Relaxed structures from a DFT study of IrH(CO) adsorbed on Ir(111)

They can include metastable forms and reference structures, such as a clean host or a free molecule. Learned potentials proposed many of the starting structures, and made any amorphous part.

A slab (CHIr97O), relaxed in rev-vdW-DF2 with the first 64 atoms held:
100
Lattice="10.9144 0 0 -5.4572 9.4522 0 0 0 27.5" pbc="T T F"
Ir 1.364 0.788 6
Ir 4.093 0.788 6
Ir 6.822 0.788 6
Ir 9.55 0.788 6
Ir 0 3.151 6
Ir 2.729 3.151 6
Ir 5.457 3.151 6
Ir 8.186 3.151 6
Ir -1.364 5.514 6
Ir 1.364 5.514 6
Ir 4.093 5.514 6
Ir 6.822 5.514 6
Ir -2.729 7.877 6
Ir 0 7.877 6
Ir 2.729 7.877 6
Ir 5.457 7.877 6
Ir 0 0 8.228
Ir 2.729 0 8.228
Ir 5.457 0 8.228
Ir 8.186 0 8.228
Ir -1.364 2.363 8.228
Ir 1.364 2.363 8.228
Ir 4.093 2.363 8.228
Ir 6.822 2.363 8.228
Ir -2.729 4.726 8.228
Ir 0 4.726 8.228
Ir 2.729 4.726 8.228
Ir 5.457 4.726 8.228
Ir -4.093 7.089 8.228
Ir -1.364 7.089 8.228
Ir 1.364 7.089 8.228
Ir 4.093 7.089 8.228
Ir 0 1.575 10.456
Ir 2.729 1.575 10.456
Ir 5.457 1.575 10.456
Ir 8.186 1.575 10.456
Ir -1.364 3.938 10.456
Ir 1.364 3.938 10.456
Ir 4.093 3.938 10.456
Ir 6.822 3.938 10.456
Ir -2.729 6.301 10.456
Ir 0 6.301 10.456
Ir 2.729 6.301 10.456
Ir 5.457 6.301 10.456
Ir -4.093 8.665 10.456
Ir -1.364 8.665 10.456
Ir 1.364 8.665 10.456
Ir 4.093 8.665 10.456
Ir 1.364 0.788 12.684
Ir 4.093 0.788 12.684
Ir 6.822 0.788 12.684
Ir 9.55 0.788 12.684
Ir 0 3.151 12.684
Ir 2.729 3.151 12.684
Ir 5.457 3.151 12.684
Ir 8.186 3.151 12.684
Ir -1.364 5.514 12.684
Ir 1.364 5.514 12.684
Ir 4.093 5.514 12.684
Ir 6.822 5.514 12.684
Ir -2.729 7.877 12.684
Ir 0 7.877 12.684
Ir 2.729 7.877 12.684
Ir 5.457 7.877 12.684
Ir 5.462 0.002 14.902
Ir 8.19 0.008 14.895
Ir -1.365 2.376 14.915
Ir 1.371 2.359 14.895
Ir 4.102 2.362 14.895
Ir 6.828 2.377 14.918
Ir -2.726 4.721 14.905
Ir -0.011 4.715 14.912
Ir 2.735 4.723 14.905
Ir 5.474 4.718 14.915
Ir -4.08 7.073 14.918
Ir -1.375 7.073 14.916
Ir 1.359 7.081 14.895
Ir 4.104 7.083 14.898
Ir -2.724 9.45 14.894
Ir -5.453 9.45 14.901
Ir 8.204 1.538 17.079
Ir 0.018 1.557 17.079
Ir 2.744 1.566 17.082
Ir 5.458 1.553 17.081
Ir -1.288 3.886 17.133
Ir 1.393 3.929 17.084
Ir 4.084 3.928 17.081
Ir 0.037 6.308 17.073
Ir 2.738 6.299 17.082
Ir 5.441 6.315 17.079
Ir -2.729 6.366 17.132
Ir -4.082 8.671 17.078
Ir -1.347 8.669 17.081
Ir 1.379 8.658 17.081
Ir 4.096 8.657 17.08
Ir 6.788 3.912 17.178
H 6.777 3.888 18.855
Ir -2.497 4.837 19.155
C -1.2 5.603 20.212
O -0.374 6.095 20.861

A slab (CHIr97O), relaxed in rev-vdW-DF2 with the first 64 atoms held:
100
Lattice="10.9144 0 0 -5.4572 9.4522 0 0 0 27.5" pbc="T T F"
Ir 1.364 0.788 6
Ir 4.093 0.788 6
Ir 6.822 0.788 6
Ir 9.55 0.788 6
Ir 0 3.151 6
Ir 2.729 3.151 6
Ir 5.457 3.151 6
Ir 8.186 3.151 6
Ir -1.364 5.514 6
Ir 1.364 5.514 6
Ir 4.093 5.514 6
Ir 6.822 5.514 6
Ir -2.729 7.877 6
Ir 0 7.877 6
Ir 2.729 7.877 6
Ir 5.457 7.877 6
Ir 0 0 8.228
Ir 2.729 0 8.228
Ir 5.457 0 8.228
Ir 8.186 0 8.228
Ir -1.364 2.363 8.228
Ir 1.364 2.363 8.228
Ir 4.093 2.363 8.228
Ir 6.822 2.363 8.228
Ir -2.729 4.726 8.228
Ir 0 4.726 8.228
Ir 2.729 4.726 8.228
Ir 5.457 4.726 8.228
Ir -4.093 7.089 8.228
Ir -1.364 7.089 8.228
Ir 1.364 7.089 8.228
Ir 4.093 7.089 8.228
Ir 0 1.575 10.456
Ir 2.729 1.575 10.456
Ir 5.457 1.575 10.456
Ir 8.186 1.575 10.456
Ir -1.364 3.938 10.456
Ir 1.364 3.938 10.456
Ir 4.093 3.938 10.456
Ir 6.822 3.938 10.456
Ir -2.729 6.301 10.456
Ir 0 6.301 10.456
Ir 2.729 6.301 10.456
Ir 5.457 6.301 10.456
Ir -4.093 8.665 10.456
Ir -1.364 8.665 10.456
Ir 1.364 8.665 10.456
Ir 4.093 8.665 10.456
Ir 1.364 0.788 12.684
Ir 4.093 0.788 12.684
Ir 6.822 0.788 12.684
Ir 9.55 0.788 12.684
Ir 0 3.151 12.684
Ir 2.729 3.151 12.684
Ir 5.457 3.151 12.684
Ir 8.186 3.151 12.684
Ir -1.364 5.514 12.684
Ir 1.364 5.514 12.684
Ir 4.093 5.514 12.684
Ir 6.822 5.514 12.684
Ir -2.729 7.877 12.684
Ir 0 7.877 12.684
Ir 2.729 7.877 12.684
Ir 5.457 7.877 12.684
Ir 5.461 0.009 14.895
Ir -1.358 2.36 14.895
Ir 1.369 2.361 14.894
Ir 4.102 2.38 14.916
Ir 6.826 2.378 14.912
Ir 0.004 4.723 14.901
Ir 2.749 4.724 14.918
Ir 5.463 4.727 14.905
Ir 8.174 4.721 14.915
Ir -1.37 7.081 14.895
Ir 1.375 7.083 14.898
Ir 4.108 7.079 14.915
Ir 6.813 7.077 14.918
Ir -5.453 9.445 14.895
Ir -2.728 9.447 14.902
Ir 2.734 9.448 14.906
Ir 5.47 1.541 17.073
Ir 0.016 1.567 17.082
Ir 2.733 1.558 17.081
Ir 8.208 1.556 17.084
Ir -1.34 3.932 17.079
Ir 1.364 3.926 17.078
Ir 4.038 3.906 17.132
Ir 6.904 3.899 17.133
Ir -2.688 6.304 17.079
Ir 0.008 6.303 17.08
Ir 2.708 6.309 17.079
Ir -4.073 8.675 17.081
Ir -1.352 8.656 17.081
Ir 1.371 8.658 17.082
Ir 4.097 8.678 17.081
Ir 5.463 6.343 17.178
H 5.477 6.369 18.854
Ir 5.478 4.474 19.155
C 5.464 2.973 20.22
O 5.453 2.015 20.875

A slab (CHIr97O), relaxed in rev-vdW-DF2 with the first 64 atoms held:
100
Lattice="10.9144 0 0 -5.4572 9.4522 0 0 0 27.5" pbc="T T F"
Ir 1.364 0.788 6
Ir 4.093 0.788 6
Ir 6.822 0.788 6
Ir 9.55 0.788 6
Ir 0 3.151 6
Ir 2.729 3.151 6
Ir 5.457 3.151 6
Ir 8.186 3.151 6
Ir -1.364 5.514 6
Ir 1.364 5.514 6
Ir 4.093 5.514 6
Ir 6.822 5.514 6
Ir -2.729 7.877 6
Ir 0 7.877 6
Ir 2.729 7.877 6
Ir 5.457 7.877 6
Ir 0 0 8.228
Ir 2.729 0 8.228
Ir 5.457 0 8.228
Ir 8.186 0 8.228
Ir -1.364 2.363 8.228
Ir 1.364 2.363 8.228
Ir 4.093 2.363 8.228
Ir 6.822 2.363 8.228
Ir -2.729 4.726 8.228
Ir 0 4.726 8.228
Ir 2.729 4.726 8.228
Ir 5.457 4.726 8.228
Ir -4.093 7.089 8.228
Ir -1.364 7.089 8.228
Ir 1.364 7.089 8.228
Ir 4.093 7.089 8.228
Ir 0 1.575 10.456
Ir 2.729 1.575 10.456
Ir 5.457 1.575 10.456
Ir 8.186 1.575 10.456
Ir -1.364 3.938 10.456
Ir 1.364 3.938 10.456
Ir 4.093 3.938 10.456
Ir 6.822 3.938 10.456
Ir -2.729 6.301 10.456
Ir 0 6.301 10.456
Ir 2.729 6.301 10.456
Ir 5.457 6.301 10.456
Ir -4.093 8.665 10.456
Ir -1.364 8.665 10.456
Ir 1.364 8.665 10.456
Ir 4.093 8.665 10.456
Ir 1.364 0.788 12.684
Ir 4.093 0.788 12.684
Ir 6.822 0.788 12.684
Ir 9.55 0.788 12.684
Ir 0 3.151 12.684
Ir 2.729 3.151 12.684
Ir 5.457 3.151 12.684
Ir 8.186 3.151 12.684
Ir -1.364 5.514 12.684
Ir 1.364 5.514 12.684
Ir 4.093 5.514 12.684
Ir 6.822 5.514 12.684
Ir -2.729 7.877 12.684
Ir 0 7.877 12.684
Ir 2.729 7.877 12.684
Ir 5.457 7.877 12.684
Ir 2.741 0.002 14.894
Ir 5.463 0.019 14.919
Ir 8.182 0.013 14.908
Ir 1.371 2.362 14.905
Ir 4.112 2.353 14.917
Ir 6.821 2.357 14.908
Ir 9.538 2.351 14.915
Ir -0.01 4.716 14.903
Ir 2.738 4.721 14.895
Ir 5.467 4.708 14.91
Ir 8.174 4.709 14.917
Ir -4.087 7.087 14.891
Ir -1.359 7.091 14.901
Ir 1.368 7.097 14.892
Ir 4.096 7.088 14.895
Ir -5.45 9.448 14.892
Ir 8.284 1.506 17.138
Ir 0.042 1.561 17.083
Ir 2.723 1.564 17.081
Ir -1.332 3.942 17.091
Ir 1.376 3.937 17.081
Ir 4.074 3.959 17.075
Ir 6.815 4.032 17.135
Ir -2.707 6.317 17.081
Ir 0.016 6.298 17.08
Ir 2.734 6.296 17.077
Ir 5.466 6.31 17.072
Ir -1.363 8.647 17.079
Ir 1.383 8.625 17.074
Ir 4.11 8.646 17.075
Ir -4.077 8.656 17.078
Ir 5.433 1.553 17.259
Ir 7.271 2.607 19.114
C 5.523 1.58 19.245
H 8.402 3.278 20.052
O 4.974 1.242 20.24

A slab (CHIr97O), relaxed in rev-vdW-DF2 with the first 64 atoms held:
100
Lattice="10.9144 0 0 -5.4572 9.4522 0 0 0 27.5" pbc="T T F"
Ir 1.364 0.788 6
Ir 4.093 0.788 6
Ir 6.822 0.788 6
Ir 9.55 0.788 6
Ir 0 3.151 6
Ir 2.729 3.151 6
Ir 5.457 3.151 6
Ir 8.186 3.151 6
Ir -1.364 5.514 6
Ir 1.364 5.514 6
Ir 4.093 5.514 6
Ir 6.822 5.514 6
Ir -2.729 7.877 6
Ir 0 7.877 6
Ir 2.729 7.877 6
Ir 5.457 7.877 6
Ir 0 0 8.228
Ir 2.729 0 8.228
Ir 5.457 0 8.228
Ir 8.186 0 8.228
Ir -1.364 2.363 8.228
Ir 1.364 2.363 8.228
Ir 4.093 2.363 8.228
Ir 6.822 2.363 8.228
Ir -2.729 4.726 8.228
Ir 0 4.726 8.228
Ir 2.729 4.726 8.228
Ir 5.457 4.726 8.228
Ir -4.093 7.089 8.228
Ir -1.364 7.089 8.228
Ir 1.364 7.089 8.228
Ir 4.093 7.089 8.228
Ir 0 1.575 10.456
Ir 2.729 1.575 10.456
Ir 5.457 1.575 10.456
Ir 8.186 1.575 10.456
Ir -1.364 3.938 10.456
Ir 1.364 3.938 10.456
Ir 4.093 3.938 10.456
Ir 6.822 3.938 10.456
Ir -2.729 6.301 10.456
Ir 0 6.301 10.456
Ir 2.729 6.301 10.456
Ir 5.457 6.301 10.456
Ir -4.093 8.665 10.456
Ir -1.364 8.665 10.456
Ir 1.364 8.665 10.456
Ir 4.093 8.665 10.456
Ir 1.364 0.788 12.684
Ir 4.093 0.788 12.684
Ir 6.822 0.788 12.684
Ir 9.55 0.788 12.684
Ir 0 3.151 12.684
Ir 2.729 3.151 12.684
Ir 5.457 3.151 12.684
Ir 8.186 3.151 12.684
Ir -1.364 5.514 12.684
Ir 1.364 5.514 12.684
Ir 4.093 5.514 12.684
Ir 6.822 5.514 12.684
Ir -2.729 7.877 12.684
Ir 0 7.877 12.684
Ir 2.729 7.877 12.684
Ir 5.457 7.877 12.684
Ir 2.727 0.001 14.892
Ir -1.363 2.362 14.895
Ir 1.368 2.369 14.903
Ir 4.096 2.379 14.915
Ir 6.822 2.364 14.898
Ir -2.729 4.725 14.898
Ir 0.008 4.728 14.9
Ir 2.742 4.73 14.923
Ir 5.453 4.728 14.901
Ir -1.363 7.089 14.898
Ir 1.371 7.085 14.903
Ir 4.096 7.076 14.923
Ir 6.809 7.079 14.915
Ir 2.731 9.444 14.9
Ir 5.454 9.446 14.903
Ir 0.001 9.451 14.898
Ir 0.008 1.571 17.083
Ir 2.736 1.569 17.077
Ir 5.465 1.563 17.077
Ir 8.194 1.571 17.082
Ir -1.357 3.933 17.082
Ir 1.338 3.92 17.084
Ir 4.096 3.892 17.144
Ir 6.852 3.921 17.071
Ir -2.714 6.301 17.077
Ir -0.009 6.297 17.075
Ir 5.499 6.322 17.144
Ir -4.084 8.661 17.077
Ir -1.362 8.663 17.077
Ir 1.363 8.675 17.075
Ir 4.096 8.697 17.084
Ir 2.708 6.314 17.187
H 2.678 6.331 18.87
Ir 4.293 5.398 19.197
C 5.606 4.64 20.247
O 6.445 4.155 20.885

A slab (CHIr97O), relaxed in rev-vdW-DF2 with the first 64 atoms held:
100
Lattice="10.9144 0 0 -5.4572 9.4522 0 0 0 27.5" pbc="T T F"
Ir 1.364 0.788 6
Ir 4.093 0.788 6
Ir 6.822 0.788 6
Ir 9.55 0.788 6
Ir 0 3.151 6
Ir 2.729 3.151 6
Ir 5.457 3.151 6
Ir 8.186 3.151 6
Ir -1.364 5.514 6
Ir 1.364 5.514 6
Ir 4.093 5.514 6
Ir 6.822 5.514 6
Ir -2.729 7.877 6
Ir 0 7.877 6
Ir 2.729 7.877 6
Ir 5.457 7.877 6
Ir 0 0 8.228
Ir 2.729 0 8.228
Ir 5.457 0 8.228
Ir 8.186 0 8.228
Ir -1.364 2.363 8.228
Ir 1.364 2.363 8.228
Ir 4.093 2.363 8.228
Ir 6.822 2.363 8.228
Ir -2.729 4.726 8.228
Ir 0 4.726 8.228
Ir 2.729 4.726 8.228
Ir 5.457 4.726 8.228
Ir -4.093 7.089 8.228
Ir -1.364 7.089 8.228
Ir 1.364 7.089 8.228
Ir 4.093 7.089 8.228
Ir 0 1.575 10.456
Ir 2.729 1.575 10.456
Ir 5.457 1.575 10.456
Ir 8.186 1.575 10.456
Ir -1.364 3.938 10.456
Ir 1.364 3.938 10.456
Ir 4.093 3.938 10.456
Ir 6.822 3.938 10.456
Ir -2.729 6.301 10.456
Ir 0 6.301 10.456
Ir 2.729 6.301 10.456
Ir 5.457 6.301 10.456
Ir -4.093 8.665 10.456
Ir -1.364 8.665 10.456
Ir 1.364 8.665 10.456
Ir 4.093 8.665 10.456
Ir 1.364 0.788 12.684
Ir 4.093 0.788 12.684
Ir 6.822 0.788 12.684
Ir 9.55 0.788 12.684
Ir 0 3.151 12.684
Ir 2.729 3.151 12.684
Ir 5.457 3.151 12.684
Ir 8.186 3.151 12.684
Ir -1.364 5.514 12.684
Ir 1.364 5.514 12.684
Ir 4.093 5.514 12.684
Ir 6.822 5.514 12.684
Ir -2.729 7.877 12.684
Ir 0 7.877 12.684
Ir 2.729 7.877 12.684
Ir 5.457 7.877 12.684
Ir 2.734 0.016 14.92
Ir 5.462 0.013 14.915
Ir -1.361 2.362 14.899
Ir 1.373 2.362 14.905
Ir 4.096 2.366 14.908
Ir 6.821 2.362 14.905
Ir 0.006 4.724 14.9
Ir 2.735 4.716 14.904
Ir 5.456 4.713 14.908
Ir 8.185 4.722 14.897
Ir -4.09 7.087 14.902
Ir -1.36 7.101 14.905
Ir 1.368 7.087 14.902
Ir 4.097 7.083 14.896
Ir -5.453 9.447 14.895
Ir 2.735 9.447 14.897
Ir 2.65 1.536 17.123
Ir 5.569 1.524 17.123
Ir -0.002 1.564 17.078
Ir 8.218 1.569 17.08
Ir -1.354 3.936 17.081
Ir 1.36 3.942 17.081
Ir 6.846 3.939 17.083
Ir 4.103 3.973 17.135
Ir -2.716 6.293 17.082
Ir 0.01 6.295 17.082
Ir 2.746 6.288 17.083
Ir 5.469 6.288 17.085
Ir -4.092 8.638 17.084
Ir 1.392 8.633 17.085
Ir 4.108 8.65 17.082
Ir -1.352 8.653 17.096
Ir 4.119 2.068 19.1
H 4.128 3.292 20.134
C 4.086 0.909 20.545
O 4.067 0.161 21.428
